Relaxed structures from a DFT study of an ordered monolayer of the phosphonic acid C11H25O4P (R-PO(OH)2 → RPO3H* + H*, R = 11-hydroxyundecyl, H* on a surface anion) on bare Cu2O(111)

They can include metastable forms, forms that only their symmetry keeps from distorting, and reference structures, such as a clean host or a free molecule. Many lattices were held, and may come from another functional. Learned potentials proposed many of the starting structures, and made any amorphous part.

A slab (33 C, 32 Cu, 75 H, 28 O and 3 P atoms), relaxed in rev-vdW-DF2 with the first 24 atoms held:
171
Lattice="0 10.3618 0 -5.9824 0 0 0 0 48" pbc="T T F"
O -2.482 1.739 1
O -5.474 6.92 1
Cu -1.04 2.603 1.627
Cu -4.031 7.784 1.627
Cu -2.604 0.077 1.687
Cu -3.858 2.662 1.716
Cu -5.595 5.258 1.687
Cu -0.867 7.843 1.716
O -5.477 3.472 2.111
O -2.486 8.653 2.111
Cu -2.011 4.684 2.224
Cu -5.002 9.865 2.224
O -0.15 0.395 3.472
O -3.141 5.576 3.472
Cu -5.933 3.676 3.914
Cu -2.941 8.857 3.914
Cu -4.649 1.229 4.211
Cu -1.657 1.218 4.158
Cu -4.649 6.399 4.158
Cu -1.658 6.41 4.211
Cu -3.211 3.872 4.253
Cu -0.219 9.053 4.253
O -3.14 2.11 4.836
O -0.149 7.291 4.836
O -0.231 3.905 5.783
O -3.242 8.953 5.782
Cu -0.245 2.174 6.486
Cu -4.707 9.889 6.499
Cu -1.751 9.867 6.468
Cu -4.708 4.703 6.591
Cu -1.729 4.695 6.601
Cu -3.212 7.236 6.581
Cu -3.266 2.232 6.663
Cu -0.131 7.133 6.668
O -0.252 0.422 7.136
O -3.216 5.524 7.401
O -3.383 2.339 8.496
O -0.121 7.08 8.517
Cu -1.661 8.093 8.652
Cu -3.271 0.524 8.823
Cu -4.607 8.105 8.841
Cu -0.367 0.562 8.983
Cu -1.834 3.095 9.13
Cu -4.896 3.044 9.252
Cu -0.272 5.425 9.289
Cu -3.217 5.71 9.283
O -3.103 9.098 9.329
O -0.395 3.762 10.125
H -2.89 8.997 10.313
O -0.464 0.669 10.842
H -0.596 3.619 11.127
O -3.324 5.951 11.178
O -3.927 0.424 11.336
O -1.926 8.137 11.384
H -0.409 8.446 11.445
O -5.416 8.783 11.49
P -5.368 10.359 11.701
H -3.613 4.506 11.929
H -3.265 0.955 12.146
P -2.449 6.884 12.073
O -3.74 3.616 12.393
O -1.164 3.571 12.563
H -1.174 5.055 12.592
O -1.183 6.091 12.58
O -2.621 1.483 13.056
P -2.47 2.995 13.129
H -3.745 8.401 13.34
C -5.628 0.346 13.45
H -5.91 1.413 13.509
H -5.342 6.625 13.546
C -3.335 7.404 13.565
H -1.632 9.871 13.615
H -4.638 0.25 13.93
H -4.17 5.45 14.106
H -0.339 8.771 14.133
C -4.434 6.519 14.156
C -0.676 9.823 14.155
H -2.521 7.556 14.296
C -2.542 3.449 14.881
H -2.482 4.55 14.958
H -4.691 3.239 15.087
H -1.613 3.06 15.338
H -3.771 1.795 15.525
H -1.06 1.007 15.611
C -3.774 2.898 15.606
C -4.716 6.905 15.61
C -0.882 10.277 15.601
H -0.861 6.501 15.658
H -4.849 8.002 15.681
H -2.976 9.776 15.728
H -5.846 5.121 16.118
C -5.936 6.219 16.227
H -3.822 6.679 16.227
H -5.932 10.118 16.18
H -1.899 8.487 16.28
C -2.047 9.584 16.301
C -3.838 3.295 17.081
H -3.873 4.397 17.172
H -5.97 2.976 17.278
H -2.904 2.981 17.588
H -4.987 1.575 17.711
C -0.129 6.579 17.704
C -2.239 10.032 17.748
H -2.364 0.771 17.782
C -5.037 2.678 17.8
H -0.2 7.68 17.806
H -2.264 6.244 17.854
H -4.357 9.603 17.874
H -1.284 4.834 18.264
H -5.193 6.291 18.255
H -1.317 9.817 18.324
C -1.339 5.933 18.379
H -3.319 8.262 18.364
C -3.429 9.361 18.43
C -5.142 3.059 19.276
H -5.201 4.159 19.374
H -1.291 2.723 19.462
H -0.298 1.313 19.839
H -4.211 2.76 19.798
C -1.454 6.287 19.864
C -3.595 9.762 19.893
H -3.705 0.5 19.969
C -0.356 2.412 19.971
H -1.512 7.387 19.974
H -3.585 5.963 20.058
H -5.716 9.355 20.06
H -0.522 5.983 20.382
H -2.664 9.516 20.444
H -2.606 4.547 20.451
H -4.68 7.982 20.461
C -2.653 5.646 20.567
C -4.776 9.079 20.578
C -0.46 2.723 21.465
H -0.56 3.813 21.623
H -2.581 2.33 21.701
H -1.546 0.91 21.841
H -5.496 2.43 21.961
C -1.62 1.978 22.125
C -2.741 6.005 22.052
C -4.886 9.418 22.062
H -5.001 0.151 22.186
H -4.893 5.809 22.22
H -2.735 7.107 22.16
H -1.022 8.993 22.326
H -1.832 5.648 22.574
H -5.943 7.604 22.58
H -3.934 9.158 22.563
H -4.012 4.343 22.673
C -3.988 5.445 22.743
C -0.05 8.691 22.761
C -1.664 2.063 23.653
H -2.43 0.059 23.755
H -3.676 1.285 23.977
H -0.647 1.87 24.05
H -1.922 3.089 23.978
C -2.632 1.031 24.239
C -4.069 5.871 24.201
H -3.832 6.946 24.3
C -0.075 8.931 24.264
H -0.308 9.983 24.488
O -5.41 5.62 24.709
H -5.071 8.731 24.72
H -3.333 5.31 24.805
H -0.77 7.212 24.89
O -1.095 8.14 24.912
H -5.341 5.418 25.659
C -2.519 0.807 25.75
H -2.463 9.209 25.831
H -1.456 0.876 26.062
O -3.075 9.912 26.148
H -3.071 1.581 26.31

A slab (33 C, 32 Cu, 75 H, 28 O and 3 P atoms), relaxed in rev-vdW-DF2 with the first 24 atoms held:
171
Lattice="0 10.3618 0 -5.9824 0 0 0 0 48" pbc="T T F"
O -2.482 1.739 1
O -5.474 6.92 1
Cu -1.04 2.603 1.627
Cu -4.031 7.784 1.627
Cu -2.604 0.077 1.687
Cu -3.858 2.662 1.716
Cu -5.595 5.258 1.687
Cu -0.867 7.843 1.716
O -5.477 3.472 2.111
O -2.486 8.653 2.111
Cu -2.011 4.684 2.224
Cu -5.002 9.865 2.224
O -0.15 0.395 3.472
O -3.141 5.576 3.472
Cu -5.933 3.676 3.914
Cu -2.941 8.857 3.914
Cu -4.649 1.229 4.211
Cu -1.657 1.218 4.158
Cu -4.649 6.399 4.158
Cu -1.658 6.41 4.211
Cu -3.211 3.872 4.253
Cu -0.219 9.053 4.253
O -3.14 2.11 4.836
O -0.149 7.291 4.836
O -0.237 3.86 5.783
O -3.243 8.983 5.781
Cu -0.255 2.14 6.52
Cu -4.706 9.887 6.542
Cu -1.754 9.865 6.502
Cu -4.723 4.688 6.562
Cu -1.731 4.678 6.564
Cu -3.205 7.268 6.559
Cu -3.297 2.159 6.669
Cu -0.129 7.172 6.665
O -0.259 0.394 7.193
O -3.221 5.536 7.311
O -3.449 2.228 8.504
O -0.106 7.129 8.507
Cu -1.65 8.106 8.761
Cu -4.574 8.097 8.896
Cu -3.317 0.438 8.971
Cu -0.478 0.581 9.029
Cu -1.894 3.055 9.053
Cu -4.976 2.984 9.191
Cu -0.296 5.447 9.212
Cu -3.118 5.73 9.173
O -3.086 9.023 9.526
O -0.459 3.782 10.028
H -2.97 8.897 10.533
O -0.663 0.744 10.884
H -0.673 3.657 11.031
O -3.155 5.836 11.051
O -4.143 0.383 11.349
O -5.773 8.825 11.586
P -5.584 0.044 11.749
H -3.607 4.414 11.687
H -0.767 8.547 11.687
O -2.376 8.198 11.863
H -3.349 0.963 12.178
O -3.806 3.559 12.2
P -2.744 6.773 12.232
O -1.246 3.587 12.46
H -1.303 5.155 12.759
H -4.985 7.153 12.825
O -1.469 6.146 12.947
O -2.701 1.467 12.969
P -2.551 2.992 12.997
H -4.428 5.565 13.334
C -4.162 6.637 13.344
C -5.77 0.432 13.504
H -0.055 1.501 13.558
H -1.758 9.947 13.846
H -4.752 0.338 13.923
H -0.423 8.877 14.291
C -0.761 9.928 14.308
C -2.632 3.492 14.735
H -2.661 4.595 14.763
C -4.07 7.109 14.8
H -4.065 8.214 14.846
H -4.74 3.159 15.13
H -0.218 6.845 15.082
H -1.649 3.209 15.161
H -3.123 6.776 15.266
H -3.699 1.781 15.513
H -5.239 5.437 15.499
C -3.761 2.883 15.566
C -5.264 6.542 15.585
C -0.851 0.054 15.754
H -1.038 1.146 15.763
H -2.924 9.921 16.078
H -5.854 10.276 16.257
H -1.804 8.622 16.498
C -1.944 9.719 16.555
C -3.701 3.326 17.031
H -3.785 4.428 17.092
C -5.332 6.92 17.063
H -5.425 8.019 17.166
H -1.467 6.506 17.286
H -2.704 3.075 17.446
H -5.781 2.912 17.456
H -4.382 6.649 17.566
H -0.42 5.139 17.671
H -4.69 1.573 17.815
C -0.515 6.236 17.787
C -4.786 2.674 17.885
C -1.997 10.147 18.019
H -2.108 0.886 18.082
H -4.097 9.73 18.323
H -1.027 9.915 18.505
H -3.03 8.374 18.695
C -3.126 9.473 18.793
C -0.611 6.581 19.274
C -4.762 3.086 19.357
H -4.876 4.184 19.441
H -0.735 7.675 19.392
H -2.713 6.11 19.516
H -0.859 2.621 19.729
H -3.769 2.85 19.789
H -5.632 6.336 19.768
H -1.626 4.765 19.876
C -1.748 5.859 20.001
H -5.732 1.29 20.053
C -5.851 2.385 20.168
C -3.165 9.842 20.272
H -3.268 0.578 20.382
H -5.266 9.424 20.6
H -2.192 9.585 20.738
H -4.199 8.047 20.883
C -4.286 9.14 21.034
C -1.828 6.197 21.491
H -1.96 7.289 21.614
C -5.864 2.724 21.658
H -3.916 5.687 21.707
H -0.044 3.811 21.797
H -1.95 2.193 22.032
H -0.861 5.958 21.976
H -4.867 2.506 22.091
H -2.812 4.374 22.129
H -0.812 0.855 22.166
C -2.959 5.467 22.22
C -0.945 1.926 22.414
C -4.278 9.442 22.529
H -4.394 0.17 22.689
H -3.284 9.186 22.944
H -0.38 8.982 22.953
H -5.269 7.604 23.1
C -5.355 8.687 23.305
H -5.191 5.334 23.731
C -3.086 5.859 23.697
H -3.186 6.955 23.781
C -0.916 2.07 23.938
H -1.628 0.056 24.182
H -1.182 3.103 24.235
H -2.161 5.59 24.244
H -5.861 1.91 24.294
H -2.895 1.266 24.373
C -4.293 5.201 24.359
H -4.134 4.111 24.476
C -1.837 1.051 24.614
C -5.256 8.922 24.807
H -5.41 9.988 25.037
H -4.246 8.67 25.178
O -0.27 8.182 25.537
O -4.653 5.786 25.629
H -5.863 7.296 25.719
C -1.674 0.925 26.132
H -3.886 5.748 26.231
H -0.601 1.007 26.403
H -1.617 9.336 26.362
O -2.225 10.065 26.627
H -2.201 1.741 26.655

A slab (33 C, 32 Cu, 75 H, 28 O and 3 P atoms), relaxed in rev-vdW-DF2 with the first 24 atoms held:
171
Lattice="0 10.3618 0 -5.9824 0 0 0 0 48" pbc="T T F"
O -2.482 1.739 1
O -5.474 6.92 1
Cu -1.04 2.603 1.627
Cu -4.031 7.784 1.627
Cu -2.604 0.077 1.687
Cu -3.858 2.662 1.716
Cu -5.595 5.258 1.687
Cu -0.867 7.843 1.716
O -5.477 3.472 2.111
O -2.486 8.653 2.111
Cu -2.011 4.684 2.224
Cu -5.002 9.865 2.224
O -0.15 0.395 3.472
O -3.141 5.576 3.472
Cu -5.933 3.676 3.914
Cu -2.941 8.857 3.914
Cu -4.649 1.229 4.211
Cu -1.657 1.218 4.158
Cu -4.649 6.399 4.158
Cu -1.658 6.41 4.211
Cu -3.211 3.872 4.253
Cu -0.219 9.053 4.253
O -3.14 2.11 4.836
O -0.149 7.291 4.836
O -0.246 3.765 5.786
O -3.233 9.071 5.786
Cu -4.735 4.682 6.472
Cu -1.72 4.688 6.512
Cu -3.237 7.342 6.501
Cu -0.234 2.041 6.589
Cu -4.728 9.867 6.613
Cu -1.731 9.868 6.612
Cu -3.098 1.945 6.659
Cu -0.281 7.386 6.661
O -3.24 5.592 7.168
O -0.235 0.328 7.42
O -3.103 1.879 8.495
O -0.444 7.441 8.494
Cu -4.629 2.916 8.606
Cu -0.27 5.635 8.803
Cu -1.618 2.924 8.866
Cu -3.354 5.656 9.03
Cu -1.998 8.174 9.135
Cu -4.911 8.213 9.172
Cu -3.299 0.214 9.265
Cu -0.239 0.558 9.303
O -0.071 3.878 9.356
O -3.442 8.889 10.067
H -5.848 3.717 10.359
O -3.508 5.64 10.904
H -3.432 8.686 11.104
O -0.283 0.882 11.204
O -2.357 3.325 11.24
H -3.16 2.201 11.421
O -3.816 1.365 11.515
O -5.444 3.314 11.736
P -2.619 4.732 11.746
O -1.139 5.433 11.796
H -0.437 4.717 11.894
P -5.261 1.81 11.953
H -1.24 0.154 12.263
H -0.909 6.975 12.396
O -3.326 8.282 12.49
O -0.778 7.881 12.813
O -1.691 10.183 13.119
P -2.083 8.674 13.24
C -3.123 4.686 13.5
H -5.239 5.105 13.489
C -5.382 1.512 13.734
H -3.259 3.615 13.723
H -4.25 6.538 13.757
H -5.444 0.424 13.896
H -1.494 2.057 13.856
C -4.337 5.467 14.003
H -2.224 4.994 14.066
H -4.413 1.839 14.156
H -0.38 3.34 14.345
C -0.56 2.252 14.407
C -2.287 8.432 15.016
H -4.402 8.885 15.109
H -2.389 7.343 15.173
C -4.495 5.242 15.509
H -1.338 8.73 15.496
H -3.353 10.261 15.489
H -0.645 5.584 15.595
C -3.475 9.173 15.64
H -4.545 4.153 15.71
H -0.875 0.745 15.922
C -0.745 1.843 15.866
H -2.862 2.265 15.989
H -3.582 5.591 16.035
H -5.657 7.007 15.983
C -5.715 5.912 16.132
H -5.803 2.07 16.436
H -1.833 3.626 16.446
C -1.935 2.527 16.538
C -3.609 8.869 17.134
H -3.703 7.775 17.277
H -5.727 9.289 17.288
C -5.858 5.592 17.62
H -2.671 9.159 17.649
H -4.69 0.302 17.685
H -5.915 4.494 17.752
H -2.007 5.929 17.756
C -4.789 9.568 17.808
C -2.098 2.155 18.01
H -2.195 1.056 18.103
H -4.22 2.56 18.133
H -4.936 5.907 18.15
H -1.028 7.343 18.159
C -1.085 6.244 18.284
H -1.173 2.423 18.558
H -3.198 3.928 18.579
C -3.294 2.829 18.679
C -4.916 9.231 19.295
H -5.003 8.134 19.415
H -1.056 9.618 19.47
C -1.213 5.905 19.768
H -3.979 9.516 19.813
H -0.037 0.645 19.864
H -1.272 4.806 19.89
H -3.343 6.242 19.9
C -0.118 9.91 19.983
C -3.458 2.471 20.157
H -3.563 1.375 20.265
H -5.575 2.896 20.259
H -0.29 6.216 20.295
H -2.365 7.654 20.31
C -2.423 6.555 20.434
H -2.532 2.741 20.703
H -4.54 4.266 20.657
C -4.65 3.174 20.802
C -0.231 9.566 21.469
H -0.277 8.464 21.579
H -2.363 9.86 21.631
C -2.563 6.216 21.917
H -4.711 6.44 22.026
H -5.289 9.889 21.988
H -1.413 0.923 22.067
H -2.59 5.12 22.051
C -1.445 10.182 22.163
C -4.838 2.891 22.294
H -0.96 3.42 22.37
H -3.809 7.925 22.368
H -5.002 1.808 22.457
H -1.664 6.558 22.466
C -3.814 6.832 22.541
H -5.837 4.768 22.626
H -3.905 3.143 22.838
C -0.015 3.702 22.871
C -1.561 9.798 23.64
H -1.438 8.698 23.732
H -3.713 9.669 23.68
C -3.936 6.558 24.031
H -3.097 0.894 24.148
H -5.481 7.815 24.086
H -3.88 5.48 24.246
H -0.734 10.253 24.219
C -2.911 10.171 24.253
C -0.201 3.601 24.385
O -5.205 7.014 24.576
H -3.106 7.036 24.581
H -0.657 2.636 24.665
H -5.201 3.652 24.896
O -1.08 4.622 24.876
H -0.58 5.468 24.857
C -3.058 9.764 25.723
H -2.541 8.803 25.906
H -4.732 8.752 25.984
O -4.437 9.673 26.121
H -2.585 0.15 26.379

A slab (11 C, 16 Cu, 25 H, 12 O and 1 P atoms), relaxed in rev-vdW-DF2 with the first 12 atoms held:
65
Lattice="2.9912 -5.1809 0 2.9912 5.1809 0 0 0 48" pbc="T T F"
O 3.5 1.739 1
Cu 1.951 -2.578 1.627
Cu 3.378 0.077 1.687
Cu 2.124 2.662 1.716
O 3.496 -1.709 2.111
Cu 0.98 -0.497 2.224
O 2.842 -4.786 3.472
Cu 3.041 -1.505 3.914
Cu 1.334 1.229 4.211
Cu 4.325 1.218 4.158
Cu 2.772 3.872 4.253
O 2.842 2.11 4.836
O 2.758 -1.355 5.783
Cu 1.279 -0.486 6.539
Cu 4.247 -0.498 6.547
Cu 2.77 -3.061 6.559
Cu 2.81 2.096 6.671
O 5.754 0.377 7.25
O 2.755 2.098 8.51
Cu 4.181 -2.199 8.939
Cu 2.747 0.31 8.959
Cu 5.724 0.317 9.112
Cu 4.261 2.963 9.135
O 2.763 -1.349 9.821
H 3.029 -1.177 10.835
O 5.784 0.319 10.964
O 2.905 3.12 11.795
P 5.19 -0.61 12.031
H 2.311 2.362 11.975
O 3.68 -0.785 12.079
H 2.652 -3.093 13.062
H 0.961 -0.098 13.523
C 5.843 -0.011 13.601
C 2.439 -3.749 13.924
H 4.335 1.478 14.078
H 5.519 -0.707 14.396
H 2.969 -1.125 14.638
H 1.265 1.918 14.99
C 3.161 -3.212 15.161
C 2.775 -1.775 15.513
H 1.682 -1.724 15.695
H 2.963 -3.874 16.028
H 3.384 0.862 16.211
H 4.609 -1.309 16.568
C 3.516 -1.234 16.736
C 3.157 0.212 17.079
H 2.063 0.291 17.234
H 3.305 -1.882 17.611
H 3.71 2.837 17.798
H 4.978 0.685 18.15
C 3.884 0.746 18.314
C 3.5 2.182 18.667
H 2.409 2.237 18.842
H 3.67 0.085 19.177
H 1.148 -0.376 19.254
H 2.328 -2.551 19.758
C 4.225 2.736 19.896
C 0.895 -0.974 20.149
H 2.793 4.307 20.298
H 3.945 2.133 20.781
H 2.71 -0.504 21.24
C 1.62 -0.375 21.347
H 3.456 -3.967 21.547
O 1.422 1.047 21.463
H 1.316 -0.887 22.281

A slab (11 C, 16 Cu, 25 H, 12 O and 1 P atoms), relaxed in rev-vdW-DF2 with the first 12 atoms held:
65
Lattice="2.9912 -5.1809 0 2.9912 5.1809 0 0 0 48" pbc="T T F"
O 3.5 1.739 1
Cu 1.951 -2.578 1.627
Cu 3.378 0.077 1.687
Cu 2.124 2.662 1.716
O 3.496 -1.709 2.111
Cu 0.98 -0.497 2.224
O 2.842 -4.786 3.472
Cu 3.041 -1.505 3.914
Cu 1.334 1.229 4.211
Cu 4.325 1.218 4.158
Cu 2.772 3.872 4.253
O 2.842 2.11 4.836
O 2.757 -1.346 5.782
Cu 1.284 -0.478 6.543
Cu 4.245 -0.488 6.543
Cu 2.768 -3.054 6.554
Cu 2.797 2.121 6.671
O 5.756 0.384 7.244
O 2.727 2.158 8.509
Cu 4.149 -2.139 8.912
Cu 2.705 0.373 8.964
Cu 1.247 -2.151 9.1
Cu 5.614 0.426 9.099
O 2.734 -1.293 9.801
H 3.071 -1.175 10.826
O 5.438 0.641 10.929
O 3.635 -0.893 12.057
P 5.008 -0.239 12.11
H 1.028 -1.163 12.153
O 3.087 3.727 12.261
H 4.003 -3.407 12.997
H 4.479 1.641 13.432
C 5.155 0.779 13.587
C 3.595 -3.933 13.879
H 1.253 0.369 14.058
H 4.746 0.195 14.431
H 2.606 3.004 14.624
H 3.085 -2.083 14.869
C 3.657 -3.005 15.094
C 2.096 2.545 15.49
H 2.662 1.618 15.716
H 3.147 -3.484 15.953
H 1.068 -0.772 16.173
H 4.552 -0.791 16.494
C 2.171 3.486 16.692
C 3.597 3.908 17.047
H 4.211 3.003 17.23
H 4.694 -2.182 17.571
H 2.591 0.541 17.77
H 3.082 -4.615 18.063
C 0.683 -0.349 18.262
C 2.11 0.048 18.638
H 2.713 -0.867 18.818
H 3.184 4.343 19.126
H 4.047 1.928 19.259
H 1.566 1.866 19.679
C 2.2 0.975 19.854
C 3.633 1.419 20.152
H 4.278 0.539 20.334
H 1.767 0.478 20.744
H 2.337 -1.798 20.803
H 3.037 3.209 21.233
C 3.738 2.357 21.35
O 2.086 -2.351 21.566
H 3.46 1.832 22.276

A slab (11 C, 16 Cu, 25 H, 12 O and 1 P atoms), relaxed in rev-vdW-DF2 with the first 12 atoms held:
65
Lattice="2.9912 -5.1809 0 2.9912 5.1809 0 0 0 48" pbc="T T F"
O 3.5 1.739 1
Cu 1.951 -2.578 1.627
Cu 3.378 0.077 1.687
Cu 2.124 2.662 1.716
O 3.496 -1.709 2.111
Cu 0.98 -0.497 2.224
O 2.842 -4.786 3.472
Cu 3.041 -1.505 3.914
Cu 1.334 1.229 4.211
Cu 4.325 1.218 4.158
Cu 2.772 3.872 4.253
O 2.842 2.11 4.836
O 2.751 -1.35 5.781
Cu 1.274 -0.483 6.538
Cu 4.238 -0.494 6.542
Cu 2.762 -3.057 6.552
Cu 2.792 2.108 6.673
O 5.748 0.381 7.236
O 2.716 2.128 8.511
Cu 4.142 -2.165 8.924
Cu 2.699 0.346 8.975
Cu 5.659 0.382 9.094
Cu 4.219 3.003 9.123
O 2.723 -1.322 9.809
H 3.007 -1.204 10.83
O 5.586 0.515 10.935
P 5.122 -0.431 12.047
O 3.121 3.458 11.973
O 3.679 -0.903 12.064
H 2.637 2.62 12.124
H 1.279 1.408 12.877
C 5.486 0.429 13.587
H 4.832 1.321 13.575
C 0.96 0.859 13.783
H 1.618 -0.026 13.855
H 5.142 -0.21 14.42
H 3.014 2.641 14.494
H 3.495 -2.507 14.856
C 1.102 1.755 15.016
C 2.541 2.137 15.359
H 3.134 1.218 15.535
H 3.64 -3.938 15.888
H 1.519 -1.189 16.038
H 5.005 -1.233 16.424
C 2.639 3.047 16.584
C 1.077 -1.706 16.913
H 1.702 -2.608 17.072
H 2.196 2.533 17.46
H 3.073 0.087 17.624
H 0.573 0.116 17.967
C 1.172 -0.8 18.14
C 2.606 -0.413 18.496
H 3.197 -1.33 18.683
H 3.693 3.874 19.005
H 4.546 1.469 19.074
H 2.071 1.392 19.57
C 2.716 0.502 19.717
C 4.155 0.955 19.971
H 4.794 0.064 20.129
H 2.333 -0.037 20.605
H 3.631 2.763 21.047
C 4.299 1.892 21.161
O 2.63 -2.732 21.276
H 3.263 -3.469 21.37
H 4.011 1.376 22.098

A slab (16 Cu and 8 O atoms), relaxed in rev-vdW-DF2 with the first 12 atoms held:
24
Lattice="2.9912 -5.1809 0 2.9912 5.1809 0 0 0 48" pbc="T T F"
O 3.5 1.739 1
Cu 1.951 -2.578 1.627
Cu 3.378 0.077 1.687
Cu 2.124 2.662 1.716
O 3.496 -1.709 2.111
Cu 0.98 -0.497 2.224
O 2.842 -4.786 3.472
Cu 3.041 -1.505 3.914
Cu 1.334 1.229 4.211
Cu 4.325 1.218 4.158
Cu 2.772 3.872 4.253
O 2.842 2.11 4.836
O 2.754 -1.394 5.764
Cu 1.255 -0.528 6.449
Cu 4.271 -0.488 6.387
Cu 2.761 -3.107 6.506
Cu 2.765 1.861 6.691
O 5.765 0.345 7.187
O 2.697 1.462 8.533
Cu 5.443 -0.847 8.64
Cu 2.801 -0.335 9.036
Cu 4.185 2.455 9.048
Cu 4.164 -2.823 9.104
O 2.695 -1.997 9.777
